Relaxed structures from a DFT study of these cases:
- Mo(CO)6 adsorbed on a full inhibitor layer of butyltrihydroxysilane (bound by Si(nBu)(OH)3 + H* → SiC4H11O2* + H2O; 2.8 per nm²) on amorphous SiO2 with 4.1 OH per nm²
- the reaction [C4H11O2Si]* + Mo(CO)6 → [C4H11O2Si]Mo(CO)5* + CO at a full inhibitor layer of butyltrihydroxysilane (bound by Si(nBu)(OH)3 + H* → SiC4H11O2* + H2O; 2.8 per nm²) on amorphous SiO2 with 4.1 OH per nm²
- the reaction Mo(CO)6 → Mo(CO)5* + CO at a full inhibitor layer of butyltrihydroxysilane (bound by Si(nBu)(OH)3 + H* → SiC4H11O2* + H2O; 2.8 per nm²) on amorphous SiO2 with 4.1 OH per nm²
- Mo(CO)6 adsorbed on a full inhibitor layer of butyltrihydroxysilane (bound by Si(nBu)(OH)3 + H* → SiC4H11O2* + H2O; 2.8 per nm²), less one molecule per cell, on amorphous SiO2 with 4.1 OH per nm²
- the reaction [C4H11O2Si]* + Mo(CO)6 → [C4H11O2Si]Mo(CO)5* + CO at a full inhibitor layer of butyltrihydroxysilane (bound by Si(nBu)(OH)3 + H* → SiC4H11O2* + H2O; 2.8 per nm²), less one molecule per cell, on amorphous SiO2 with 4.1 OH per nm²
- the reaction Mo(CO)6 → Mo(CO)5* + CO at a full inhibitor layer of butyltrihydroxysilane (bound by Si(nBu)(OH)3 + H* → SiC4H11O2* + H2O; 2.8 per nm²), less one molecule per cell, on amorphous SiO2 with 4.1 OH per nm²

They can include metastable forms and reference structures, such as a clean host or a free molecule. Learned potentials proposed many of the starting structures, and made any amorphous part.

A slab (C22H52MoO74Si33), relaxed in r2SCAN+rVV10 with the first 34 atoms held:
182
Lattice="12.0481 0 0 -0.1842 12.0409 0 0 0 32.5" pbc="T T F"
H 6.495 8.504 6
H 1.397 2.37 6.221
H 5.891 4.253 6.189
H 11.44 11.547 6.236
O 0.269 11.591 6.618
O 0.771 2.226 6.933
O 8.161 3.645 7.092
H 10.633 4.226 7.212
Si 6.606 3.958 7.436
Si 6.571 8.685 7.449
Si 0.771 0.764 7.654
O 7.192 10.182 7.744
H 2.94 4.14 7.884
Si 9.444 3.98 8.027
O 5.941 2.668 8.148
O 7.549 7.546 8.092
O 5.076 8.57 8.086
O 2.237 0.405 8.21
O 6.488 5.182 8.481
O 9.145 0.083 8.704
O 11.695 0.874 8.784
O 9.067 5.368 8.81
O 3.884 10.753 8.875
O 9.703 2.679 8.951
Si 7.654 6.183 8.968
Si 7.948 10.878 9.001
Si 3.326 0.06 9.347
Si 10.2 1.178 9.301
Si 4.285 9.267 9.312
O 8.806 9.659 9.647
O 2.968 8.441 9.835
O 6.863 11.426 10.101
O 5.329 9.28 10.562
O 2.308 11.819 10.685
Si 3.011 4.302 9.34
O 2.968 5.893 9.499
O 4.467 1.171 9.666
Si 5.367 2.52 9.673
O 4.391 3.759 9.983
O 1.818 3.584 10.18
O 7.325 6.462 10.519
Si 2.845 7.036 10.607
O 6.529 2.627 10.825
O 10.323 1.079 10.9
Si 9.223 9.478 11.202
O 1.416 6.828 11.355
O 10.717 10.011 11.411
O 11.732 3.244 11.547
O 4.146 7.037 11.584
Si 1.298 3.327 11.693
O 9.044 7.971 11.724
Si 7.109 11.468 11.704
O 9.048 3.16 11.85
Si 10.464 2.326 11.923
Si 4.985 8.399 11.93
Si 7.593 2.414 12.036
Si 7.689 7.1 11.952
Si 2.018 0.307 12.131
O 7.946 0.846 12.052
O 8.209 10.363 12.099
O 1.989 1.947 12.266
O 0.31 11.888 12.31
O 6.451 8.012 12.489
O 1.64 4.592 12.677
Si 11.48 10.6 12.704
O 5.867 11.27 12.716
Si 1.119 6.14 12.803
O 3.963 9.26 12.848
O 8.024 5.971 13.036
O 0.437 9.412 13.133
O 2.741 11.64 13.276
O 10.741 1.786 13.404
O 11.644 6.187 13.378
O 7.145 2.737 13.561
O 1.889 7.165 13.834
O 10.391 11.16 13.789
H 9.193 3.85 13.881
Si 3.368 10.286 13.952
Si 1.131 8.55 14.328
H 7.945 10.178 14.34
Si 10.344 0.609 14.445
Si 5.969 11.239 14.371
O 4.832 6.545 14.498
H 3.875 6.674 14.528
H 1.761 2.076 14.615
Si 8.454 5.804 14.59
O 9.199 4.349 14.706
O 8.807 0.923 14.817
O 6.244 0.702 14.914
Si 7.424 1.794 14.893
Si 11.248 6.647 14.927
O 2.273 9.535 14.895
O 7.15 10.264 14.876
O 4.563 10.695 14.936
O 9.646 6.831 15.021
O 11.92 8.111 15.237
O 1.261 2.441 15.352
O 7.193 5.99 15.544
O 11.318 0.68 15.71
Si 5.633 6.359 15.912
O 11.906 5.616 15.977
H 1.964 3.818 16.114
O 7.348 2.66 16.219
H 2.128 11.824 16.279
Si 0.523 1.435 16.447
H 9.681 3.866 16.427
H 5.992 8.716 16.427
O 2.273 4.629 16.57
H 4.128 4.867 16.72
O 5.087 5.052 16.743
O 1.924 7.106 16.938
C 5.553 7.869 16.964
C 1.738 0.219 17.104
Si 1.116 5.678 17.061
H 4.482 8.098 17.065
O 9.591 3.481 17.316
H 9.566 0.517 17.446
H 0.289 10.53 17.398
H 7.733 11.98 17.359
H 10.08 10.106 17.531
O 4.696 2.063 17.608
O -0.028 2.378 17.628
H 11.116 2.76 17.573
H 1.734 7.773 17.604
H 8.397 9.595 17.571
H 2.466 0.801 17.68
Si 8.044 3.009 17.663
H 2.625 9.788 17.747
H 6.376 4.477 17.816
C 0.981 11.148 17.983
C 8.69 0.282 18.058
H 10.392 5.758 18.224
C 9.233 9.916 18.197
O 7.159 4.191 18.328
H 7.269 7.665 18.266
C 6.18 7.733 18.354
C 2.07 10.256 18.571
C 4.507 2.351 18.697
C 0.418 5.394 18.748
C 8.202 1.542 18.779
H 5.861 6.799 18.826
H 6.117 9.837 18.804
H 0.388 11.584 18.796
H 0.347 4.311 18.886
H 9.502 9.083 18.85
C 11.095 6.029 19.017
H 11.17 7.124 19
C 8.869 11.169 18.984
H 0.693 8.642 19.059
H 2.802 10.875 19.1
H 7.248 1.343 19.279
C 5.811 8.893 19.273
H 4.718 8.939 19.354
H 1.139 5.748 19.493
C 1.512 9.205 19.523
H 8.905 1.815 19.577
H 9.706 11.472 19.624
H 8.03 10.96 19.656
O 3.675 5.863 19.773
H 8.447 6.067 19.907
H 2.275 8.497 19.852
C 3.825 4.775 20.09
H 10.374 4.502 20.335
C 10.513 5.59 20.356
H 1.086 9.672 20.414
O 1.043 2.038 20.463
C 2.143 2.345 20.473
H 7.515 8.773 20.605
Mo 4.132 2.826 20.661
C 9.196 6.279 20.674
H 9.332 7.363 20.724
C 6.425 8.768 20.659
C 6.109 3.264 21.056
H 11.243 5.789 21.15
H 6.128 7.828 21.131
C 4.495 0.873 21.163
H 6.116 9.585 21.313
O 7.183 3.485 21.366
O 4.513 11.818 21.417
H 8.791 5.953 21.634
C 3.725 3.31 22.613
O 3.493 3.58 23.698

A slab (C22H52MoO74Si33), relaxed in r2SCAN+rVV10 with the first 34 atoms held:
182
Lattice="12.0481 0 0 -0.1842 12.0409 0 0 0 32.5" pbc="T T F"
H 6.495 8.504 6
H 1.397 2.37 6.221
H 5.891 4.253 6.189
H 11.44 11.547 6.236
O 0.269 11.591 6.618
O 0.771 2.226 6.933
O 8.161 3.645 7.092
H 10.633 4.226 7.212
Si 6.606 3.958 7.436
Si 6.571 8.685 7.449
Si 0.771 0.764 7.654
O 7.192 10.182 7.744
H 2.94 4.14 7.884
Si 9.444 3.98 8.027
O 5.941 2.668 8.148
O 7.549 7.546 8.092
O 5.076 8.57 8.086
O 2.237 0.405 8.21
O 6.488 5.182 8.481
O 9.145 0.083 8.704
O 11.695 0.874 8.784
O 9.067 5.368 8.81
O 3.884 10.753 8.875
O 9.703 2.679 8.951
Si 7.654 6.183 8.968
Si 7.948 10.878 9.001
Si 3.326 0.06 9.347
Si 10.2 1.178 9.301
Si 4.285 9.267 9.312
O 8.806 9.659 9.647
O 2.968 8.441 9.835
O 6.863 11.426 10.101
O 5.329 9.28 10.562
O 2.308 11.819 10.685
Si 3.011 4.312 9.333
O 3.002 5.905 9.476
O 4.472 1.166 9.663
Si 5.363 2.519 9.67
O 4.378 3.749 9.986
O 1.794 3.637 10.169
O 7.335 6.461 10.522
Si 2.859 7.032 10.597
O 6.529 2.634 10.817
O 10.323 1.082 10.903
Si 9.228 9.485 11.201
O 1.427 6.805 11.335
O 10.718 10.029 11.406
O 11.731 3.245 11.562
O 4.156 7.032 11.579
Si 1.302 3.329 11.681
O 9.054 7.978 11.725
Si 7.105 11.467 11.704
Si 10.463 2.325 11.93
O 9.045 3.156 11.86
Si 4.99 8.396 11.929
Si 7.585 2.416 12.031
Si 7.7 7.104 11.953
Si 2.028 0.318 12.134
O 7.935 0.849 12.05
O 8.21 10.367 12.099
O 2.004 1.952 12.204
O 0.319 11.894 12.327
O 6.459 8.013 12.487
O 1.628 4.583 12.692
Si 11.479 10.611 12.704
O 5.864 11.264 12.715
Si 1.124 6.139 12.789
O 3.968 9.248 12.852
O 8.046 5.98 13.04
O 0.411 9.405 13.144
O 2.758 11.632 13.261
O 10.744 1.796 13.424
O 11.646 6.19 13.363
O 7.125 2.75 13.552
O 1.891 7.169 13.814
O 10.379 11.168 13.782
H 9.118 3.809 13.887
Si 3.37 10.284 13.947
Si 1.131 8.547 14.323
H 7.934 10.182 14.317
Si 10.308 0.605 14.445
Si 5.959 11.241 14.37
O 4.851 6.539 14.485
H 3.896 6.676 14.512
Si 8.472 5.792 14.592
O 9.219 4.334 14.69
O 8.767 0.93 14.784
H 0.468 2.942 14.818
O 6.209 0.71 14.905
Si 7.387 1.801 14.883
Si 11.273 6.626 14.923
O 2.27 9.535 14.887
O 7.158 10.288 14.877
O 4.564 10.679 14.939
O 9.673 6.797 15.05
O -0.107 8.085 15.254
O 1.081 2.472 15.394
O 7.207 5.976 15.542
O 11.223 0.676 15.751
O -0.082 5.567 15.929
Si 5.648 6.357 15.902
H 2 3.755 16.127
O 7.321 2.668 16.208
H 2.079 11.95 16.215
H 9.626 3.865 16.448
H 6.032 8.712 16.409
Si 0.399 1.451 16.515
O 2.316 4.573 16.564
H 4.134 4.852 16.691
O 5.088 5.06 16.737
O 1.982 7.059 16.903
C 5.579 7.872 16.946
Si 1.165 5.64 17.032
H 4.511 8.116 17.04
C 1.716 0.302 17.079
O 9.527 3.506 17.346
H 9.474 0.521 17.399
H 0.315 10.579 17.379
H 7.645 11.967 17.369
H 8.398 9.6 17.531
H 10.071 10.144 17.486
H 2.445 0.895 17.642
H 1.806 7.729 17.57
H 2.671 9.863 17.638
O 4.704 2.044 17.689
H 10.988 2.698 17.705
Si 7.981 3.008 17.672
O 11.854 2.24 17.79
H 6.312 4.477 17.817
C 8.623 0.278 18.041
C 1.017 11.197 17.953
H 10.431 5.764 18.18
C 9.232 9.933 18.155
O 7.082 4.173 18.344
C 6.196 7.734 18.341
H 7.286 7.662 18.26
C 2.133 10.306 18.486
C 0.447 5.358 18.709
C 8.149 1.534 18.777
C 4.511 2.349 18.773
H 0.348 4.275 18.833
H 5.871 6.801 18.811
H 9.521 9.1 18.8
H 6.138 9.838 18.791
H 0.443 11.603 18.795
C 11.138 6.022 18.974
H 11.235 7.115 18.957
H 0.777 8.673 18.959
H 2.872 10.919 19.015
C 8.851 11.172 18.955
H 7.205 1.336 19.295
H 4.732 8.946 19.329
C 5.824 8.895 19.257
C 1.604 9.225 19.422
H 1.172 5.684 19.462
H 8.869 1.802 19.562
H 8.032 10.94 19.644
H 9.694 11.496 19.576
H 2.377 8.513 19.717
O 3.703 5.878 19.817
H 8.475 6.047 19.843
C 3.853 4.793 20.145
H 10.406 4.506 20.299
C 10.542 5.594 20.311
H 1.194 9.664 20.334
O 1.046 2.105 20.565
C 2.151 2.392 20.567
C 9.219 6.283 20.608
H 9.348 7.368 20.631
C 6.426 8.768 20.648
H 7.517 8.77 20.604
Mo 4.149 2.848 20.733
C 6.133 3.275 21.101
H 11.264 5.803 21.11
H 6.123 7.827 21.116
C 4.494 0.893 21.244
H 6.113 9.584 21.301
O 7.213 3.496 21.389
O 4.497 11.836 21.501
H 8.812 5.977 21.573
C 3.764 3.348 22.686
O 3.548 3.626 23.772

A slab (C22H52MoO74Si33), relaxed in r2SCAN+rVV10 with the first 34 atoms held:
182
Lattice="12.0481 0 0 -0.1842 12.0409 0 0 0 32.5" pbc="T T F"
H 6.495 8.504 6
H 1.397 2.37 6.221
H 5.891 4.253 6.189
H 11.44 11.547 6.236
O 0.269 11.591 6.618
O 0.771 2.226 6.933
O 8.161 3.645 7.092
H 10.633 4.226 7.212
Si 6.606 3.958 7.436
Si 6.571 8.685 7.449
Si 0.771 0.764 7.654
O 7.192 10.182 7.744
H 2.94 4.14 7.884
Si 9.444 3.98 8.027
O 5.941 2.668 8.148
O 7.549 7.546 8.092
O 5.076 8.57 8.086
O 2.237 0.405 8.21
O 6.488 5.182 8.481
O 9.145 0.083 8.704
O 11.695 0.874 8.784
O 9.067 5.368 8.81
O 3.884 10.753 8.875
O 9.703 2.679 8.951
Si 7.654 6.183 8.968
Si 7.948 10.878 9.001
Si 3.326 0.06 9.347
Si 10.2 1.178 9.301
Si 4.285 9.267 9.312
O 8.806 9.659 9.647
O 2.968 8.441 9.835
O 6.863 11.426 10.101
O 5.329 9.28 10.562
O 2.308 11.819 10.685
Si 3.013 4.311 9.334
O 3.007 5.903 9.484
O 4.471 1.166 9.664
Si 5.363 2.519 9.669
O 4.382 3.75 9.985
O 1.801 3.624 10.165
O 7.327 6.462 10.521
Si 2.848 7.033 10.598
O 6.528 2.632 10.815
O 10.316 1.082 10.901
Si 9.208 9.484 11.208
O 1.406 6.814 11.315
O 10.692 10.035 11.429
O 11.726 3.253 11.527
O 4.133 7.042 11.599
Si 1.292 3.337 11.678
O 9.032 7.978 11.735
Si 7.1 11.479 11.704
O 9.041 3.17 11.844
Si 10.46 2.339 11.911
Si 4.977 8.404 11.932
Si 7.586 2.425 12.029
Si 7.684 7.094 11.959
Si 2.008 0.326 12.122
O 7.94 0.857 12.052
O 8.189 10.366 12.106
O 1.997 1.959 12.213
O 0.296 11.912 12.296
O 6.436 7.994 12.499
O 1.626 4.597 12.67
Si 11.461 10.637 12.712
O 5.853 11.29 12.713
Si 1.106 6.144 12.769
O 3.96 9.285 12.835
O 8.028 5.959 13.036
O 0.408 9.442 13.147
O 11.623 6.198 13.333
O 2.715 11.655 13.284
O 10.736 1.824 13.402
O 7.11 2.757 13.544
O 1.868 7.18 13.788
O 10.393 11.21 13.811
H 9.278 3.837 13.869
Si 3.352 10.295 13.943
Si 1.115 8.549 14.306
H 7.91 10.186 14.318
Si 5.947 11.261 14.367
Si 10.325 0.664 14.451
Si 8.458 5.758 14.586
O 9.197 4.301 14.71
O 8.78 0.967 14.8
O 4.821 6.817 14.793
O 6.219 0.725 14.911
Si 7.393 1.826 14.881
Si 11.249 6.626 14.894
H 3.863 6.85 14.904
O 2.268 9.522 14.88
O 7.132 10.292 14.875
O 4.54 10.719 14.932
O 9.648 6.791 15.021
H 2.281 1.638 15.146
O 11.918 8.088 15.231
O 1.53 2.1 15.531
O 7.195 5.91 15.541
O 11.251 0.782 15.743
O 11.943 5.57 15.899
Si 5.739 6.441 16.093
O 7.299 2.685 16.215
H 2.007 3.679 16.206
H 9.688 3.782 16.512
H 1.013 11.01 16.456
Si 0.537 1.259 16.558
O 2.286 4.545 16.563
H 6.711 8.573 16.641
H 4.156 4.928 16.765
O 2.011 7.028 16.806
O 5.079 5.193 16.933
H 4.269 8.987 16.889
Si 1.147 5.639 16.985
C 6.084 7.871 17.202
C 1.216 11.794 17.197
H 2.304 11.925 17.181
H 7.826 11.912 17.184
H 8.652 9.545 17.302
H 9.605 0.528 17.45
O 9.566 3.372 17.385
H 1.825 7.763 17.397
H 10.272 10.222 17.406
O 4.224 2.046 17.56
O 0.066 2.308 17.692
H 11.192 2.637 17.674
Si 7.996 2.933 17.681
C 4.852 8.612 17.735
H 6.354 4.432 17.925
C 8.697 0.209 17.969
H 6.703 7.498 18.028
H 0.522 9.248 18.034
C 9.41 9.904 18.002
H 10.406 5.852 18.093
H 5.931 10.428 18.154
H 4.206 7.912 18.276
O 7.138 4.101 18.406
H 9.722 9.057 18.614
H 2.151 9.65 18.595
C 0.768 11.295 18.578
C 8.085 1.399 18.713
C 4.09 2.312 18.663
C 0.407 5.467 18.67
H 11.231 7.266 18.723
C 5.207 9.777 18.661
H 11.741 11.448 18.717
C 1.083 9.817 18.79
H 4.313 10.389 18.831
C 8.868 11.054 18.842
H 0.272 4.398 18.856
C 11.112 6.184 18.861
H 7.087 1.143 19.087
H 1.129 5.815 19.418
H 7.987 10.726 19.401
H 1.254 11.892 19.357
H 8.683 1.637 19.602
H 9.606 11.362 19.593
H 8.431 6.183 19.651
O 3.77 5.877 19.907
H 6.671 8.732 19.889
C 5.758 9.32 20.006
C 3.793 4.766 20.169
C 10.498 5.911 20.23
C 0.723 9.32 20.182
H 9.187 7.64 20.314
H 0.954 8.26 20.306
H 10.415 4.826 20.36
C 9.129 6.552 20.406
H 11.704 9.453 20.38
H 5.026 8.696 20.526
C 1.794 2.628 20.584
O 0.661 2.527 20.679
Mo 3.844 2.768 20.658
H 5.991 10.166 20.655
H 1.277 9.871 20.946
C 5.868 2.926 21.02
H 11.183 6.261 21.011
C 3.887 0.766 21.096
O 6.957 3.02 21.344
O 3.699 11.687 21.325
H 8.706 6.326 21.387
C 3.599 3.227 22.64
O 3.456 3.484 23.743

A slab (C16H52O68Si33), relaxed in r2SCAN+rVV10 with the first 34 atoms held:
169
Lattice="12.0481 0 0 -0.1842 12.0409 0 0 0 30" pbc="T T F"
H 6.495 8.504 6
H 1.397 2.37 6.221
H 5.891 4.253 6.189
H 11.44 11.547 6.236
O 0.269 11.591 6.618
O 0.771 2.226 6.933
O 8.161 3.645 7.092
H 10.633 4.226 7.212
Si 6.606 3.958 7.436
Si 6.571 8.685 7.449
Si 0.771 0.764 7.654
O 7.192 10.182 7.744
H 2.94 4.14 7.884
Si 9.444 3.98 8.027
O 5.941 2.668 8.148
O 7.549 7.546 8.092
O 5.076 8.57 8.086
O 2.237 0.405 8.21
O 6.488 5.182 8.481
O 9.145 0.083 8.704
O 11.695 0.874 8.784
O 9.067 5.368 8.81
O 3.884 10.753 8.875
O 9.703 2.679 8.951
Si 7.654 6.183 8.968
Si 7.948 10.878 9.001
Si 3.326 0.06 9.346
Si 10.2 1.178 9.301
Si 4.285 9.267 9.312
O 8.806 9.659 9.647
O 2.968 8.441 9.835
O 6.863 11.426 10.101
O 5.329 9.28 10.562
O 2.308 11.819 10.685
Si 3.012 4.301 9.339
O 2.968 5.891 9.499
O 4.467 1.171 9.667
Si 5.368 2.52 9.674
O 4.391 3.758 9.983
O 1.818 3.581 10.177
O 7.323 6.462 10.519
Si 2.843 7.035 10.605
O 6.527 2.625 10.83
O 10.319 1.076 10.9
Si 9.22 9.477 11.203
O 1.412 6.828 11.348
O 10.711 10.013 11.416
O 11.728 3.242 11.542
O 4.144 7.036 11.583
Si 1.293 3.327 11.688
O 9.04 7.97 11.726
Si 7.107 11.468 11.704
Si 10.462 2.323 11.922
O 9.045 3.158 11.855
Si 4.984 8.397 11.928
Si 7.59 2.413 12.043
Si 7.686 7.096 11.953
Si 2.016 0.307 12.13
O 7.945 0.845 12.056
O 8.204 10.361 12.101
O 1.983 1.949 12.269
O 0.306 11.893 12.306
O 6.448 8.008 12.492
O 1.632 4.593 12.672
Si 11.479 10.604 12.705
O 5.864 11.271 12.715
Si 1.112 6.142 12.796
O 3.964 9.258 12.849
O 8.021 5.962 13.032
O 0.443 9.419 13.126
O 2.739 11.639 13.273
O 10.742 1.786 13.403
O 11.635 6.188 13.37
O 7.14 2.734 13.568
O 1.881 7.167 13.826
O 10.396 11.165 13.796
H 9.227 3.85 13.864
Si 3.366 10.285 13.95
Si 1.128 8.552 14.322
H 7.928 10.153 14.309
Si 5.968 11.237 14.37
Si 10.348 0.615 14.45
H 1.669 2.129 14.536
O 4.837 6.484 14.486
H 3.882 6.62 14.518
Si 8.453 5.787 14.585
O 9.204 4.335 14.698
O 8.812 0.932 14.827
O 6.247 0.697 14.919
Si 7.424 1.795 14.903
Si 11.239 6.654 14.917
O 2.271 9.535 14.893
O 7.154 10.266 14.87
O 4.561 10.695 14.935
O 9.637 6.825 15.014
O 11.906 8.121 15.222
O 1.227 2.486 15.313
O 7.196 5.957 15.544
O 11.327 0.694 15.712
Si 5.633 6.314 15.907
H 1.971 3.853 16.012
O 11.903 5.634 15.974
O 7.331 2.649 16.236
H 2.144 11.866 16.203
Si 0.535 1.466 16.426
H 9.689 3.847 16.42
H 6.088 8.65 16.405
O 2.298 4.668 16.45
H 4.134 4.83 16.713
O 5.091 5.017 16.751
O 1.95 7.136 16.864
C 5.55 7.85 16.924
H 4.494 8.154 16.929
C 1.782 0.262 17.046
Si 1.157 5.699 17.003
O 9.602 3.453 17.305
H 0.323 10.586 17.347
H 7.762 11.966 17.356
H 9.593 0.5 17.474
H 1.744 7.81 17.518
H 2.528 0.841 17.606
O -0.002 2.384 17.634
H 11.141 2.765 17.581
H 8.417 9.573 17.579
H 10.103 10.078 17.574
Si 8.053 2.998 17.672
H 2.654 9.816 17.671
H 6.385 4.456 17.892
C 1.029 11.191 17.928
C 8.706 0.266 18.07
C 9.241 9.894 18.222
O 7.208 4.198 18.35
H 10.486 5.663 18.273
H 7.125 7.503 18.37
C 6.051 7.72 18.365
C 2.109 10.281 18.501
C 0.54 5.418 18.721
H 6.234 9.837 18.681
H 0.449 11.628 18.75
C 8.207 1.528 18.782
H 0.502 4.337 18.886
H 5.572 6.864 18.855
H 11.235 7.117 18.895
H 9.491 9.062 18.883
C 11.208 6.026 19.009
H 0.716 8.675 18.973
H 2.848 10.887 19.035
C 8.866 11.15 19
C 5.78 8.976 19.185
H 4.701 9.167 19.187
H 7.247 1.337 19.272
H 1.282 5.805 19.429
C 1.538 9.228 19.442
H 8.902 1.803 19.587
H 8.016 10.944 19.659
H 9.693 11.45 19.655
H 2.294 8.51 19.769
H 8.589 5.958 19.951
H 1.114 9.691 20.336
C 10.692 5.685 20.402
H 10.639 4.594 20.494
H 9.377 7.387 20.631
H 7.372 8.722 20.633
C 6.291 8.875 20.615
C 9.327 6.296 20.682
H 5.834 8.028 21.133
H 11.418 6.019 21.152
H 6.07 9.777 21.188
H 8.961 6.03 21.675

A slab (C22H52MoO74Si33), relaxed in r2SCAN+rVV10 with the first 34 atoms held:
182
Lattice="12.0481 0 0 -0.1842 12.0409 0 0 0 32.5" pbc="T T F"
H 6.495 8.504 6
H 1.397 2.37 6.221
H 5.891 4.253 6.189
H 11.44 11.547 6.236
O 0.269 11.591 6.618
O 0.771 2.226 6.933
O 8.161 3.645 7.092
H 10.633 4.226 7.212
Si 6.606 3.958 7.436
Si 6.571 8.685 7.449
Si 0.771 0.764 7.654
O 7.192 10.182 7.744
H 2.94 4.14 7.884
Si 9.444 3.98 8.027
O 5.941 2.668 8.148
O 7.549 7.546 8.092
O 5.076 8.57 8.086
O 2.237 0.405 8.21
O 6.488 5.182 8.481
O 9.145 0.083 8.704
O 11.695 0.874 8.784
O 9.067 5.368 8.81
O 3.884 10.753 8.875
O 9.703 2.679 8.951
Si 7.654 6.183 8.968
Si 7.948 10.878 9.001
Si 3.326 0.06 9.347
Si 10.2 1.178 9.301
Si 4.285 9.267 9.312
O 8.806 9.659 9.647
O 2.968 8.441 9.835
O 6.863 11.426 10.101
O 5.329 9.28 10.562
O 2.308 11.819 10.685
Si 3.002 4.296 9.34
O 3.023 5.893 9.492
O 4.485 1.158 9.664
Si 5.372 2.516 9.682
O 4.371 3.735 9.991
O 1.777 3.623 10.169
O 7.295 6.483 10.504
Si 2.831 7.03 10.59
O 6.529 2.651 10.85
O 10.351 1.073 10.898
Si 9.211 9.483 11.205
O 1.392 6.801 11.295
O 10.713 9.995 11.393
O 11.729 3.21 11.626
O 4.113 7.053 11.617
Si 1.299 3.317 11.694
O 9.024 7.977 11.724
Si 7.12 11.501 11.709
O 8.022 0.862 11.936
O 9.073 3.133 11.944
Si 7.685 7.088 11.939
Si 4.987 8.413 11.921
Si 10.485 2.257 11.988
Si 2.014 0.316 12.127
Si 7.595 2.397 12.057
O 8.178 10.354 12.108
O 2.008 1.944 12.209
O 0.308 11.874 12.281
O 6.427 7.968 12.507
O 1.642 4.592 12.66
Si 11.526 10.557 12.668
Si 1.095 6.125 12.752
O 5.917 11.463 12.8
O 4.026 9.287 12.869
O 8.059 5.926 12.96
H 4.593 5.913 13.142
O 0.5 9.373 13.057
O 2.741 11.619 13.237
O 11.607 6.192 13.291
O 10.756 1.668 13.463
O 7.108 2.595 13.6
H 9.308 3.856 13.591
O 5.175 5.384 13.697
O 1.884 7.134 13.767
O 10.459 11.042 13.798
Si 3.352 10.299 13.942
Si 1.139 8.502 14.277
H 7.868 10.147 14.35
Si 5.954 11.296 14.448
Si 10.306 0.46 14.457
O 9.342 4.26 14.473
Si 8.502 5.656 14.492
O 8.712 0.669 14.625
Si 11.218 6.62 14.85
Si 7.516 1.724 14.942
O 2.284 9.482 14.865
O 7.055 10.195 14.863
O 4.522 10.765 14.931
O 9.609 6.746 14.994
H 5.637 8.163 15.011
O 6.276 0.689 15.238
Si 5.532 5.774 15.237
O 11.899 8.079 15.161
O 3.178 2.105 15.254
O 7.183 5.628 15.406
C 5.151 7.513 15.744
H 4.078 7.722 15.681
O 11.891 5.544 15.843
O 10.975 0.514 15.895
H 10.517 3.766 16.011
O 1.284 11.822 16.038
C 3.738 1.707 16.164
O 7.805 2.601 16.235
O 4.948 4.641 16.244
H 1.559 10.916 16.209
H 3.987 4.541 16.34
O 10.396 3.213 16.797
O 1.876 6.903 16.753
O 9.245 9.398 16.791
Si 0.218 0.378 16.896
O 2.012 4.3 16.862
H 1.678 3.397 17.029
Si 0.987 5.557 17.043
C 5.691 7.87 17.143
H 11.83 2.47 17.221
H 5.77 8.96 17.231
C 8.65 10.244 17.242
O 0.595 1.917 17.312
H 7.651 5.035 17.306
H 2.64 7.062 17.318
H 6.716 7.495 17.252
Si 8.861 3.158 17.382
C 3.847 11.162 17.56
Mo 4.932 0.922 17.665
O 3.258 10.177 17.663
O 8.427 4.679 17.752
H 10.342 6.541 17.926
H 11.603 10.289 17.941
H 4.637 6.28 18.16
C 5.578 2.765 18.295
C 4.843 7.347 18.3
H 3.886 7.886 18.296
C 11.639 11.321 18.317
H 11.567 7.703 18.411
H 9.04 1.002 18.484
H 10.616 11.546 18.642
C 0.11 5.631 18.664
C 11.103 6.747 18.686
C 8.926 2.034 18.839
O 5.79 3.724 18.885
H 11.686 4.666 18.88
C 6.205 0.015 18.965
C 3.717 1.284 19.118
H 8.593 7.77 19.234
H 1.579 11.281 19.168
H 7.955 2.067 19.342
H 11.013 2.302 19.387
H 0.85 5.789 19.458
C 0.548 11.411 19.507
H 6.422 6.979 19.733
C 5.502 7.561 19.656
O 6.669 11.5 19.73
H 5.759 8.613 19.805
H 9.78 8.958 19.773
H 0.69 0.376 19.934
C 10.024 2.372 19.856
O 3.031 1.562 20.005
C 10.404 6.897 20.031
C 9.34 7.985 20.003
H 9.915 3.412 20.184
H 0.3 9.378 20.155
H 9.945 5.939 20.298
H 4.846 7.255 20.472
C 0.271 10.382 20.596
H 10.114 0.421 20.748
H 11.146 7.115 20.808
H 8.819 8.072 20.958
H 11.299 10.517 20.975
C 9.995 1.459 21.077
H 2.288 10.311 21.382
H 9.005 1.515 21.542
H 0.018 1.774 21.646
C 1.269 10.477 21.741
C 11.07 1.813 22.094
H 1.242 11.467 22.201
H 10.925 2.825 22.48
H 1.064 9.739 22.518
H 11.06 1.128 22.944
